Relaxed point defects in Ge2Li4ZnTeSe6 (Cc)

Each is one defect in a periodic cell, named by the atoms that it adds and removes. Nearby atoms may have rearranged, and its site needn't be the most stable one. Unless it was free, the lattice is the bulk crystal's, which may come from another functional.

Zn in place of one Se atom (Ge8Li16Se23Te4Zn5, charge -4), loosely relaxed in r2SCAN+rVV10:
56
Lattice="-9.1024 -3.473 0.0294 0.7603 0 -10.6174 9.1024 -10.419 -0.0294" pbc="T T T"
Ge 0.465 -4.363 -10.576
Se 4.218 -8.062 -10.386
Se -5.287 -4.478 -10.3
Se 8.017 -9.186 -9.873
Ge 4.802 -5.847 -9.887
Se -1.31 -5.906 -9.666
Ge -4.626 -2.285 -9.718
Zn -0.886 -1.128 -9.721
Zn -0.666 -8.195 -9.217
Te 2.734 -4.734 -8.889
Te 2.657 -11.568 -8.353
Se -2.642 -2.18 -8.363
Li 3.226 -8.934 -8.257
Se -2.627 -9.227 -8.169
Li -6.065 -5.534 -8.123
Li 6.965 -8.137 -7.855
Li -2.041 -4.573 -7.669
Se 1.026 -8.055 -7.323
Se 0.772 -1.245 -7.341
Se -4.024 -5.744 -6.657
Li 1.766 -5.8 -6.581
Se 5.02 -9.176 -6.529
Li 1.755 -13.041 -6.228
Se -0.316 -11.419 -6.065
Li -3.483 -8.115 -6.073
Li 6.007 -11.436 -5.904
Se -0.278 -4.611 -5.858
Ge 0.274 -9.22 -5.418
Ge 0.159 -2.298 -5.236
Se 3.646 -5.801 -4.983
Se -5.041 -2.47 -4.902
Ge 4.277 -8.002 -4.659
Ge -4.631 -4.774 -4.641
Zn 7.513 -9.18 -4.397
Se -1.527 -8.08 -4.396
Zn -0.913 -5.716 -3.793
Te 2.443 -2.499 -3.678
Te 2.207 -9.308 -3.621
Zn -1.239 -0.974 -3.609
Li 2.628 -12.07 -3.069
Se 5.908 -8.032 -2.963
Se -3.062 -4.94 -2.879
Se 0.394 -12.963 -2.789
Li 2.877 -5.046 -2.743
Li -3.423 -2.409 -2.57
Li -2.324 -9.219 -2.181
Se 0.616 -5.655 -1.92
Li -7.889 -4.52 -1.508
Se -1.147 -2.114 -1.352
Li 1.371 -7.907 -1.171
Se 4.09 -11.499 -1.118
Se -4.378 -8.154 -1.145
Li 5.345 -9.332 -0.846
Li -4.036 -5.747 -0.584
Se -0.486 -9.385 -0.481
Ge 0.312 -11.782 -0.202

Zn in place of one Se atom (Ge8Li16Se23Te4Zn5, charge +3, atomic moments summing to 0.6 μB), loosely relaxed in r2SCAN+rVV10:
56
Lattice="-9.1024 -3.473 0.0294 0.7603 0 -10.6174 9.1024 -10.419 -0.0294" pbc="T T T"
Se 3.975 -8.122 -10.361
Ge 5.013 -11.917 -10.295
Ge 4.503 -5.802 -9.952
Se 7.836 -9.349 -9.743
Se -1.225 -5.866 -9.648
Zn -0.755 -8.222 -9.114
Te 2.576 -11.904 -9.032
Zn -0.707 -1.35 -9.022
Te 2.573 -4.438 -8.925
Li -5.653 -4.825 -8.493
Se -2.84 -9.267 -8.288
Se -2.865 -2.1 -8.306
Li 3.187 -9.115 -8.161
Li 6.763 -8.147 -7.589
Li -2.166 -4.544 -7.636
Se 0.967 -8.34 -7.354
Se 1.061 -1.293 -7.366
Se -4.155 -5.832 -6.733
Li 1.772 -5.994 -6.592
Se 4.943 -9.438 -6.489
Li 1.573 -12.919 -6.32
Li -3.538 -8.202 -6.073
Li 5.598 -11.751 -6.025
Se -0.505 -11.561 -5.851
Se -0.298 -4.628 -5.904
Ge 0.216 -9.365 -5.353
Ge 0.34 -2.414 -5.402
Se 3.712 -6.07 -4.965
Se -5.414 -2.499 -4.953
Ge -4.805 -4.738 -4.793
Ge 4.14 -8.32 -4.636
Se -1.561 -8.111 -4.459
Se -1.515 -1.285 -4.479
Zn 7.836 -9.331 -3.914
Zn -1.051 -5.772 -3.878
Te 2.279 -2.494 -3.669
Te 2.155 -9.604 -3.578
Se -3.209 -4.991 -3.023
Li 2.812 -5.112 -2.872
Se 5.762 -8.595 -2.792
Li 2.87 -12.575 -2.687
Li -2.747 -9.504 -2.728
Li -2.261 -2.72 -2.564
Se 0.431 -12.752 -2.122
Se 0.546 -5.755 -1.993
Li 1.246 -8.103 -1.406
Li -7.871 -4.622 -1.377
Se -4.448 -8.291 -1.202
Li -3.874 -5.861 -0.705
Zn 5.044 -9.628 -0.62
Se -0.789 -9.445 -0.578
Se -5.489 -3.663 -0.547
Se -0.792 -2.448 -0.509
Ge -0.153 -11.677 -0.145
Li 6.037 -6.964 -0.075
Ge -0.18 -4.7 -0.017

Zn in place of one Se atom (Ge8Li16Se23Te4Zn5, charge +1, atomic moments summing to 0.6 μB), loosely relaxed in r2SCAN+rVV10:
56
Lattice="-9.1024 -3.473 0.0294 0.7603 0 -10.6174 9.1024 -10.419 -0.0294" pbc="T T T"
Ge 0.606 -11.691 -10.61
Se 3.938 -8.085 -10.394
Ge 4.862 -12.157 -10.202
Ge 4.505 -5.79 -10.003
Se 7.626 -9.448 -9.751
Se -1.227 -5.859 -9.69
Zn -0.763 -8.223 -9.185
Te 2.564 -4.425 -8.958
Zn -0.762 -1.337 -9.016
Te 2.686 -11.683 -8.815
Li -5.641 -4.658 -8.585
Se -2.856 -9.259 -8.314
Se -2.82 -2.254 -8.271
Li 3.109 -9.059 -8.185
Li 6.788 -8.162 -7.612
Li -2.142 -4.616 -7.647
Se 0.918 -8.216 -7.351
Se 1.044 -1.178 -7.379
Se -4.196 -5.821 -6.759
Li 1.835 -5.948 -6.603
Se 4.919 -9.382 -6.526
Li 1.714 -12.817 -6.339
Li 5.596 -11.714 -6.095
Li -3.518 -8.178 -6.096
Se -0.216 -4.593 -5.966
Se -0.453 -11.557 -5.868
Ge 0.233 -9.347 -5.389
Ge 0.352 -2.35 -5.446
Se 3.742 -6.039 -4.957
Ge -4.746 -4.728 -4.787
Se -5.334 -2.473 -4.816
Ge 4.166 -8.305 -4.632
Se -1.547 -8.13 -4.464
Se -1.52 -1.257 -4.496
Zn -0.997 -5.776 -3.978
Zn 7.906 -9.306 -3.87
Te 2.273 -2.452 -3.668
Te 2.138 -9.587 -3.591
Se -3.1 -5.007 -3.088
Li 2.808 -5.066 -2.89
Se 5.746 -8.651 -2.784
Li -2.708 -9.515 -2.679
Li -2.31 -2.687 -2.579
Li -6.156 -2.454 -2.459
Se 0.477 -12.706 -2.088
Se 0.563 -5.767 -2.033
Li 1.181 -8.128 -1.384
Li -7.879 -4.578 -1.291
Se -4.455 -8.25 -1.236
Li -3.845 -5.795 -0.787
Zn 4.884 -9.842 -0.565
Se -0.874 -9.419 -0.619
Se -0.813 -2.448 -0.527
Se -5.548 -3.956 -0.39
Li 5.998 -7.089 -0.117
Ge -0.194 -4.7 -0.073

Zn in place of one Te atom (Ge8Li16Se24Te3Zn5, charge +2), loosely relaxed in r2SCAN+rVV10:
56
Lattice="-9.1024 -3.473 0.0294 0.7603 0 -10.6174 9.1024 -10.419 -0.0294" pbc="T T T"
Ge 0.888 -11.394 -10.457
Se 3.945 -8.271 -10.349
Se -5.16 -4.432 -10.274
Ge -3.91 -2.556 -10.164
Ge 4.542 -5.913 -10.063
Se -1.299 -5.779 -9.672
Se 8.14 -9.22 -9.648
Zn -0.926 -8.174 -9.322
Zn 2.223 -9.692 -9.192
Zn -0.559 -1.174 -9.178
Te 2.531 -4.679 -8.921
Se -2.887 -9.287 -8.343
Se -2.651 -2.166 -8.296
Li -5.828 -5.495 -8.093
Li 6.916 -8.205 -7.647
Li 3.652 -7.463 -7.638
Li -2.174 -4.565 -7.566
Se 0.95 -8.354 -7.517
Se 1.048 -1.272 -7.312
Se 4.809 -9.428 -6.728
Li 1.442 -5.951 -6.584
Se -4.021 -5.915 -6.54
Li 1.684 -12.902 -6.447
Li -3.494 -8.283 -6.078
Li 5.703 -11.637 -6.022
Se -0.353 -11.577 -5.823
Se -0.396 -4.484 -5.785
Ge 0.304 -9.373 -5.387
Se 3.616 -6.099 -5.288
Ge 0.309 -2.278 -5.307
Se -5.322 -2.508 -5.115
Ge 4.292 -8.287 -4.757
Ge -4.755 -4.725 -4.697
Se -1.49 -8.106 -4.543
Se -1.486 -1.091 -4.342
Zn -1.158 -5.733 -3.812
Zn 8.063 -9.149 -3.715
Te 2.243 -9.437 -3.632
Te 2.27 -2.407 -3.598
Li 2.712 -5.114 -3.121
Li 2.873 -12.126 -2.979
Se 5.892 -8.324 -3.003
Se -3.223 -4.895 -2.875
Li -2.596 -9.378 -2.518
Li -2.464 -2.488 -2.418
Se 0.524 -5.782 -2.018
Se 0.65 -12.527 -1.898
Li 1.226 -8.08 -1.397
Se 4.681 -11.572 -1.32
Se -4.636 -8.323 -1.337
Li -7.826 -4.467 -1.348
Li -4.039 -5.944 -0.69
Se -0.837 -9.318 -0.649
Li 5.416 -9.239 -0.643
Se -0.66 -2.45 -0.553
Ge -0.187 -4.709 -0.055

Zn in place of one Te atom (Ge8Li16Se24Te3Zn5, charge +4), loosely relaxed in r2SCAN+rVV10:
56
Lattice="-9.1024 -3.473 0.0294 0.7603 0 -10.6174 9.1024 -10.419 -0.0294" pbc="T T T"
Se -5.089 -4.691 -10.283
Se 3.869 -7.984 -10.103
Ge 4.696 -5.696 -10.109
Ge -4.141 -2.687 -9.991
Se -1.13 -5.962 -9.797
Se 7.855 -9.394 -9.491
Zn -0.716 -1.416 -9.071
Te 2.628 -4.523 -8.972
Zn -0.648 -8.151 -8.901
Se -2.772 -9.151 -8.345
Se -2.79 -2.378 -8.195
Li -5.898 -5.383 -8.016
Li -2.155 -4.813 -7.679
Li 3.544 -7.695 -7.551
Li 6.895 -7.967 -7.492
Se 0.944 -1.173 -7.336
Se 1.067 -8.298 -7.217
Li 1.549 -5.882 -6.555
Li 1.601 -12.762 -6.529
Se 5.018 -9.339 -6.513
Se -4.092 -5.925 -6.521
Li 5.558 -11.672 -6.063
Li -3.361 -8.221 -5.972
Se -0.376 -4.5 -5.895
Se -0.354 -11.419 -5.749
Ge 0.263 -2.294 -5.364
Se 3.73 -6.029 -5.259
Ge 0.215 -9.198 -5.211
Se -5.445 -2.45 -5.155
Ge -4.803 -4.645 -4.735
Ge 4.444 -8.143 -4.625
Se -1.618 -1.195 -4.472
Se -1.544 -8.029 -4.22
Zn 7.89 -9.294 -3.963
Zn -1.22 -5.582 -3.873
Te 2.217 -2.299 -3.638
Te 2.308 -9.366 -3.537
Li 2.883 -4.905 -3.187
Li 2.662 -12.184 -3.064
Se -3.27 -4.725 -2.916
Se 5.988 -8.321 -2.806
Li -2.546 -2.386 -2.478
Li -2.259 -9.4 -2.204
Se 0.578 -5.404 -2.181
Se 0.455 -13.003 -2.008
Li 1.616 -7.449 -1.561
Se -4.412 -8.306 -1.44
Li 1.229 -1.364 -1.211
Se 4.105 -11.468 -1.053
Zn 2.209 -9.924 -0.81
Li -3.843 -5.959 -0.807
Li 5.141 -9.151 -0.521
Se -0.891 -2.468 -0.512
Ge -0.656 -11.902 -0.373
Se -0.18 -9.655 -0.222
Ge -0.123 -4.67 -0.069

Zn in place of one Te atom (Ge8Li16Se24Te3Zn5, charge -2), loosely relaxed in r2SCAN+rVV10:
56
Lattice="-9.1024 -3.473 0.0294 0.7603 0 -10.6174 9.1024 -10.419 -0.0294" pbc="T T T"
Ge 0.703 -11.569 -10.521
Se -4.823 -4.332 -10.545
Se 3.93 -7.976 -10.348
Ge 4.623 -5.776 -9.984
Se 7.738 -9.121 -9.894
Ge -4.324 -2.089 -9.751
Se -1.171 -5.798 -9.658
Zn -0.59 -0.949 -9.26
Zn 2.473 -12.53 -9.154
Zn -0.764 -8.198 -9.206
Te 2.585 -4.497 -8.888
Li -5.716 -5.277 -8.453
Li 3.152 -9.062 -8.252
Se -2.826 -9.1 -8.242
Se -2.451 -2.13 -8.204
Se -7.672 -3.896 -7.946
Li 6.884 -8.055 -7.751
Li -2.07 -4.548 -7.537
Se 0.941 -8.327 -7.364
Li 1.619 -5.982 -6.669
Se 4.96 -9.329 -6.64
Se -4.109 -5.766 -6.594
Li 1.577 -12.912 -6.011
Li 5.75 -11.652 -6.034
Li -3.534 -8.117 -6.003
Se -0.452 -11.511 -5.832
Se -0.261 -4.634 -5.808
Ge 0.26 -2.189 -5.629
Ge 0.224 -9.308 -5.322
Se 3.586 -5.926 -5.144
Se -5.321 -2.411 -4.952
Ge 4.24 -8.126 -4.778
Ge -4.826 -4.686 -4.654
Se -1.579 -8.142 -4.352
Se -1.598 -1.244 -4.239
Zn -1.096 -5.733 -3.891
Zn 7.874 -9.327 -3.828
Te 2.227 -9.432 -3.625
Te 2.198 -2.339 -3.588
Se 5.857 -8.19 -3.047
Li 2.78 -4.935 -2.971
Se -3.128 -4.844 -2.965
Li 2.888 -12.251 -2.692
Li -2.523 -9.363 -2.275
Li -2.662 -2.419 -2.257
Se 0.476 -12.602 -2.041
Se 0.572 -5.729 -2.012
Li 1.292 -8.021 -1.355
Li -7.736 -4.459 -1.262
Se 4.647 -11.445 -1.176
Se -4.516 -8.162 -1.249
Li 5.091 -9.085 -0.855
Li -3.813 -5.814 -0.751
Se -0.681 -2.407 -0.599
Se -0.678 -9.322 -0.541
Ge -0.124 -4.625 -0.044

Zn in place of one Te atom (Ge8Li16Se24Te3Zn5, charge +3, atomic moments summing to 0.7 μB), loosely relaxed in r2SCAN+rVV10:
56
Lattice="-9.1024 -3.473 0.0294 0.7603 0 -10.6174 9.1024 -10.419 -0.0294" pbc="T T T"
Se -5.077 -4.705 -10.306
Se 3.66 -7.932 -10.146
Ge 4.661 -5.737 -10.147
Ge -4.108 -2.709 -10.015
Se -1.097 -5.952 -9.784
Se 8.061 -9.324 -9.377
Zn -0.722 -1.323 -9.094
Zn -0.589 -8.228 -9.022
Te 2.65 -4.478 -8.98
Se -2.758 -9.157 -8.416
Se -2.742 -2.424 -8.226
Li -5.869 -5.343 -8.015
Li -2.113 -4.828 -7.666
Li 6.879 -7.967 -7.528
Li 3.532 -7.752 -7.544
Se 0.952 -1.23 -7.316
Se 1.033 -8.305 -7.215
Li 1.5 -12.762 -6.569
Li 1.547 -5.882 -6.6
Se 5.046 -9.387 -6.541
Se -4.07 -5.903 -6.515
Li 5.598 -11.724 -6.079
Li -3.347 -8.222 -6.044
Se -0.374 -4.522 -5.855
Se -0.439 -11.403 -5.71
Se 3.77 -6.057 -5.346
Ge 0.28 -2.318 -5.335
Ge 0.204 -9.199 -5.203
Se -5.482 -2.466 -5.223
Ge -4.828 -4.647 -4.726
Ge 4.505 -8.164 -4.637
Se -1.588 -1.18 -4.452
Se -1.578 -8.022 -4.23
Zn 8.076 -9.325 -3.837
Zn -1.235 -5.584 -3.834
Te 2.25 -2.389 -3.629
Te 2.276 -9.243 -3.507
Li 2.886 -5.053 -3.219
Li 2.788 -12.009 -3.128
Se -3.282 -4.681 -2.906
Se 6.133 -8.359 -2.572
Li -2.507 -2.357 -2.449
Li -2.216 -9.339 -2.158
Se 0.58 -5.409 -2.163
Se 0.645 -12.842 -1.976
Se -4.426 -8.318 -1.466
Li 1.085 -7.647 -1.454
Li -7.851 -4.723 -1.248
Se 4.215 -11.42 -1.012
Zn 2.143 -10.082 -0.865
Ge -1.084 -11.842 -0.753
Li -3.813 -5.989 -0.806
Se -0.837 -2.414 -0.515
Se -0.193 -9.646 -0.244
Li 5.102 -9.166 -0.128
Ge -0.109 -4.63 -0.062

Zn in place of one Te atom (Ge8Li16Se24Te3Zn5, charge -1, atomic moments summing to 0.7 μB), loosely relaxed in r2SCAN+rVV10:
56
Lattice="-9.1024 -3.473 0.0294 0.7603 0 -10.6174 9.1024 -10.419 -0.0294" pbc="T T T"
Ge 0.71 -11.793 -10.514
Se 3.99 -7.967 -10.403
Se -5.105 -4.265 -10.393
Ge 4.667 -5.773 -10.019
Se 7.71 -9.23 -9.883
Ge 4.681 -12.334 -9.698
Se -1.172 -5.83 -9.736
Zn 2.386 -13.041 -9.223
Zn -0.743 -8.227 -9.194
Zn -0.688 -1.061 -9.239
Te 2.582 -4.552 -8.92
Li 3.147 -8.936 -8.266
Li -5.802 -5.41 -8.301
Se -2.822 -9.079 -8.242
Se -2.523 -2.226 -8.206
Li 6.863 -8.035 -7.785
Li -2.082 -4.615 -7.624
Se -7.893 -4.209 -7.643
Se 0.936 -8.211 -7.334
Se 4.958 -9.299 -6.662
Li 1.64 -5.906 -6.647
Se -4.073 -5.789 -6.566
Li 1.621 -12.767 -6.103
Li 5.734 -11.625 -6.11
Li -3.495 -8.143 -5.962
Se -0.434 -11.427 -5.907
Se -0.274 -4.513 -5.86
Ge 0.34 -2.189 -5.443
Ge 0.242 -9.237 -5.32
Se 3.603 -5.911 -5.142
Se -5.302 -2.379 -4.968
Ge 4.267 -8.111 -4.786
Ge -4.744 -4.628 -4.67
Se -1.549 -1.146 -4.364
Se -1.542 -8.057 -4.318
Zn 7.899 -9.197 -3.919
Zn -1.067 -5.653 -3.866
Te 2.253 -9.4 -3.643
Te -6.795 -5.811 -3.568
Se 5.888 -8.155 -3.057
Li 2.879 -4.982 -2.944
Se -3.125 -4.781 -2.923
Li 2.837 -12.152 -2.76
Li -2.615 -2.352 -2.303
Li -2.407 -9.348 -2.208
Se 0.467 -12.627 -2.115
Se 0.62 -5.704 -2.042
Li 1.293 -8.032 -1.353
Li -7.808 -4.479 -1.364
Se 4.605 -11.519 -1.198
Se -4.43 -8.107 -1.241
Li 5.106 -9.153 -0.915
Li -3.968 -5.695 -0.689
Se -0.687 -2.398 -0.595
Se -0.555 -9.472 -0.422
Ge -0.122 -4.628 -0.074

Zn in place of one Ge atom (Ge7Li16Se24Te4Zn5, charge -2), loosely relaxed in r2SCAN+rVV10:
56
Lattice="-9.1024 -3.473 0.0294 0.7603 0 -10.6174 9.1024 -10.419 -0.0294" pbc="T T T"
Se 4.068 -8.011 -10.415
Se -5.07 -4.503 -10.368
Ge 4.652 -5.779 -9.97
Ge -4.412 -2.312 -10
Se 7.934 -9.245 -9.691
Se -1.256 -5.808 -9.624
Zn -0.707 -1.256 -9.28
Zn -0.832 -8.084 -9.146
Te 2.616 -11.509 -8.922
Te 2.627 -4.626 -8.918
Se -2.787 -2.109 -8.272
Se -2.762 -9.233 -8.24
Li 3.193 -8.827 -8.249
Li -5.924 -5.516 -8.224
Li -2.174 -4.537 -7.699
Li 6.946 -8.076 -7.632
Se 0.948 -8.144 -7.322
Se 0.951 -1.206 -7.342
Li 1.727 -12.843 -6.608
Se 4.978 -9.295 -6.581
Se -4.091 -5.755 -6.572
Li 1.732 -5.838 -6.63
Li -3.489 -8.135 -6.113
Li 5.616 -11.643 -6.043
Se -0.28 -11.483 -5.852
Se -0.33 -4.505 -5.898
Ge 0.297 -2.296 -5.355
Ge 0.275 -9.223 -5.347
Se 3.708 -5.9 -5.079
Se -5.429 -2.434 -5.036
Ge 4.307 -8.104 -4.707
Ge -4.769 -4.645 -4.663
Se -1.578 -8.104 -4.421
Se -1.542 -1.147 -4.388
Zn 7.992 -9.191 -3.897
Zn -1.029 -5.716 -3.841
Te 2.238 -9.316 -3.6
Te 2.251 -2.381 -3.597
Se 5.949 -8.259 -2.977
Li 2.813 -11.965 -2.927
Li 2.81 -5.082 -2.903
Se -3.137 -4.788 -2.947
Li -2.53 -9.326 -2.311
Li -2.479 -2.393 -2.252
Se 0.601 -5.738 -2.121
Se 0.565 -12.629 -2.024
Se 4.608 -11.568 -1.302
Li 1.305 -7.927 -1.297
Se -4.479 -8.134 -1.242
Li -7.842 -4.522 -1.243
Li 5.25 -9.225 -0.724
Li -3.841 -5.79 -0.658
Se -0.668 -2.366 -0.568
Se -0.688 -9.33 -0.508
Zn -0.155 -4.69 -0.076
Ge -0.122 -11.564 -0.027

Zn in place of one Ge atom (Ge7Li16Se24Te4Zn5, charge -1, atomic moments summing to 0.6 μB), loosely relaxed in r2SCAN+rVV10:
56
Lattice="-9.1024 -3.473 0.0294 0.7603 0 -10.6174 9.1024 -10.419 -0.0294" pbc="T T T"
Se 4.062 -8.004 -10.426
Se -5.027 -4.507 -10.384
Ge 4.658 -5.79 -9.999
Ge -4.406 -2.3 -10.006
Se 7.924 -9.239 -9.689
Se -1.166 -5.827 -9.551
Zn -0.732 -1.238 -9.25
Zn -0.814 -8.163 -9.125
Te 2.62 -11.512 -8.929
Te 2.597 -4.642 -8.908
Li 3.191 -8.833 -8.256
Li -5.961 -5.445 -8.259
Se -2.795 -2.118 -8.265
Se -2.81 -9.197 -8.223
Li -2.236 -4.535 -7.675
Li 6.931 -8.062 -7.633
Se 0.944 -8.154 -7.314
Se 0.938 -1.195 -7.339
Li 1.72 -12.829 -6.607
Se 4.976 -9.296 -6.593
Li 1.703 -5.862 -6.586
Se -4.151 -5.811 -6.587
Li -3.466 -8.142 -6.058
Li 5.618 -11.636 -6.034
Se -0.293 -11.48 -5.857
Se -0.343 -4.505 -5.899
Ge 0.287 -2.289 -5.356
Ge 0.283 -9.239 -5.332
Se 3.714 -5.901 -5.085
Se -5.425 -2.45 -5.046
Ge 4.31 -8.114 -4.716
Ge -4.791 -4.66 -4.675
Se -1.552 -8.099 -4.387
Se -1.541 -1.143 -4.377
Zn 7.992 -9.182 -3.895
Zn -1.015 -5.715 -3.851
Te 2.25 -9.328 -3.602
Te 2.244 -2.389 -3.598
Se 5.942 -8.258 -2.982
Se -3.124 -4.802 -2.973
Li 2.829 -11.972 -2.929
Li 2.841 -5.063 -2.912
Li -2.537 -9.341 -2.311
Li -2.472 -2.396 -2.27
Se 0.635 -5.754 -2.11
Se 0.571 -12.616 -2.028
Se 4.633 -11.572 -1.306
Li 1.296 -7.969 -1.303
Li -7.81 -4.499 -1.274
Se -4.452 -8.088 -1.22
Li 5.254 -9.224 -0.733
Li -3.798 -5.737 -0.676
Se -0.703 -9.342 -0.505
Se -0.642 -2.333 -0.544
Zn -0.225 -4.657 -0.171
Ge -0.122 -11.576 -0.024

Ge in place of one Se atom (Ge9Li16Se23Te4Zn4, charge -2), loosely relaxed in r2SCAN+rVV10:
56
Lattice="-9.1024 -3.473 0.0294 0.7603 0 -10.6174 9.1024 -10.419 -0.0294" pbc="T T T"
Ge 0.739 -4.712 -10.573
Se 4.089 -8.114 -10.421
Ge 4.778 -5.763 -10.395
Se -5.258 -4.446 -10.295
Ge -4.518 -2.271 -9.981
Se 7.908 -9.304 -9.77
Se -1.093 -5.827 -9.558
Zn -0.786 -1.276 -9.181
Zn -0.77 -8.247 -9.108
Te 2.55 -11.442 -8.904
Te 2.687 -4.648 -8.874
Se -2.815 -9.16 -8.311
Se -2.85 -2.185 -8.268
Li 3.298 -8.774 -8.249
Li -6.09 -5.461 -8.174
Li 6.928 -8.009 -7.719
Li -2.227 -4.594 -7.562
Se 1.03 -8.201 -7.378
Se 0.815 -1.161 -7.309
Se -4.212 -5.864 -6.67
Li 1.762 -12.856 -6.603
Se 5.037 -9.294 -6.574
Li 1.628 -5.866 -6.594
Li -3.436 -8.154 -6.084
Li 5.585 -11.663 -6.019
Se -0.281 -11.551 -5.902
Se -0.374 -4.505 -5.819
Ge 0.327 -9.299 -5.408
Ge 0.192 -2.276 -5.317
Se 3.651 -5.908 -5.095
Se -5.401 -2.539 -5.078
Ge 4.304 -8.099 -4.723
Ge -4.71 -4.779 -4.643
Se -1.423 -8.06 -4.486
Se -1.65 -1.189 -4.275
Zn 7.933 -9.198 -3.926
Zn -1.115 -5.677 -3.735
Te 2.26 -9.372 -3.623
Te 2.146 -2.372 -3.636
Li 2.857 -12.05 -2.98
Se 5.952 -8.132 -2.992
Li 3.012 -4.87 -2.871
Ge -3.207 -5.103 -2.759
Li -2.526 -9.124 -2.474
Li -2.619 -2.614 -2.166
Se 0.555 -12.658 -2.067
Se 0.719 -5.744 -1.964
Se -4.046 -7.218 -1.871
Se 4.608 -11.613 -1.293
Li -7.87 -4.558 -1.335
Li 1.354 -8.082 -1.248
Li 5.224 -9.243 -0.815
Se -0.754 -9.374 -0.569
Se -0.701 -2.485 -0.507
Li -3.865 -5.388 -0.312
Ge -0.138 -11.601 -0.075

Ge in place of one Se atom (Ge9Li16Se23Te4Zn4, charge -1, atomic moments summing to 0.5 μB), loosely relaxed in r2SCAN+rVV10:
56
Lattice="-9.1024 -3.473 0.0294 0.7603 0 -10.6174 9.1024 -10.419 -0.0294" pbc="T T T"
Ge 0.761 -4.704 -10.539
Se 4.116 -8.142 -10.396
Ge 4.792 -5.806 -10.4
Se -5.226 -4.497 -10.307
Ge -4.504 -2.316 -9.98
Se 7.887 -9.308 -9.765
Se -1.067 -5.822 -9.537
Zn -0.805 -1.272 -9.181
Zn -0.757 -8.253 -9.081
Te 2.569 -11.464 -8.938
Te 2.701 -4.673 -8.886
Se -2.83 -9.12 -8.307
Se -2.855 -2.198 -8.258
Li 3.283 -8.785 -8.233
Li -6.091 -5.493 -8.187
Li 6.896 -7.983 -7.727
Li -2.243 -4.589 -7.554
Se 1.029 -8.192 -7.357
Se 0.824 -1.164 -7.318
Li 1.687 -12.811 -6.636
Se 5.021 -9.27 -6.563
Li 1.629 -5.852 -6.597
Se -4.229 -5.846 -6.641
Li -3.461 -8.152 -6.062
Li 5.558 -11.64 -6.041
Se -0.334 -11.491 -5.884
Se -0.389 -4.487 -5.793
Ge 0.337 -9.269 -5.382
Ge 0.18 -2.241 -5.319
Se 3.639 -5.893 -5.084
Se -5.466 -2.484 -5.099
Ge 4.299 -8.082 -4.71
Ge -4.824 -4.706 -4.69
Se -1.431 -8.031 -4.464
Se -1.665 -1.147 -4.305
Zn 7.91 -9.155 -3.9
Zn -0.878 -5.7 -3.708
Te 2.263 -9.341 -3.601
Te 2.122 -2.338 -3.634
Li 2.812 -12.018 -2.976
Se 5.925 -8.114 -2.958
Ge -3.165 -5.223 -2.961
Li 3.004 -4.851 -2.887
Li -2.483 -9.152 -2.445
Li -2.493 -2.566 -2.261
Se 0.536 -12.658 -2.06
Se -4.037 -7.203 -1.972
Se 0.779 -5.763 -1.917
Se 4.636 -11.737 -1.333
Li -7.877 -4.538 -1.304
Li 1.361 -8.122 -1.198
Li 5.205 -9.337 -0.838
Se -0.762 -9.369 -0.542
Se -0.69 -2.499 -0.5
Li -3.851 -5.502 -0.258
Ge -0.154 -11.604 -0.062

Ge in place of one Te atom (Ge9Li16Se24Te3Zn4, charge -2), loosely relaxed in r2SCAN+rVV10:
56
Lattice="-9.1024 -3.473 0.0294 0.7603 0 -10.6174 9.1024 -10.419 -0.0294" pbc="T T T"
Ge 0.746 -11.679 -10.574
Se -4.802 -4.608 -10.516
Se 3.898 -8.033 -10.217
Se 7.752 -9.127 -9.912
Ge 4.633 -5.833 -9.949
Ge -4.532 -2.344 -9.893
Se -1.147 -5.833 -9.683
Zn -0.674 -0.973 -9.278
Zn -0.714 -8.231 -9.199
Te 2.586 -4.514 -8.885
Ge 2.45 -11.962 -8.773
Li -5.769 -5.316 -8.381
Se -2.63 -2.151 -8.305
Se -2.795 -9.1 -8.232
Li 3.02 -9.297 -8.125
Se -7.65 -3.735 -8.023
Li 6.891 -8.05 -7.741
Li -2.094 -4.535 -7.585
Se 0.907 -8.236 -7.29
Se 4.978 -9.298 -6.609
Li 1.669 -5.942 -6.635
Se -4.106 -5.762 -6.575
Li 1.705 -12.555 -6.198
Li 5.739 -11.644 -6.105
Li -3.51 -8.112 -5.988
Se -0.25 -4.597 -5.864
Se -0.475 -11.462 -5.8
Ge 0.35 -2.175 -5.706
Ge 0.177 -9.254 -5.287
Se 3.632 -5.925 -5.104
Se -5.283 -2.389 -4.971
Ge 4.274 -8.13 -4.741
Ge -4.798 -4.652 -4.646
Se -1.532 -1.222 -4.38
Se -1.604 -8.084 -4.288
Zn -1.082 -5.668 -3.912
Zn 7.874 -9.321 -3.848
Te 2.209 -9.373 -3.629
Te 2.223 -2.289 -3.634
Se 5.849 -8.273 -2.973
Li 2.792 -4.89 -2.973
Se -3.112 -4.792 -2.954
Li 2.792 -12.105 -2.847
Li -2.642 -2.357 -2.341
Li -2.47 -9.444 -2.235
Se 0.497 -12.722 -2.051
Se 0.594 -5.718 -2.025
Li 1.335 -8 -1.312
Se 4.521 -11.564 -1.21
Se -4.493 -8.281 -1.247
Li -7.694 -4.542 -1.215
Li 4.995 -9.196 -0.803
Li -3.731 -5.93 -0.814
Se -0.684 -2.41 -0.594
Se -0.593 -9.399 -0.517
Ge -0.116 -4.636 -0.053
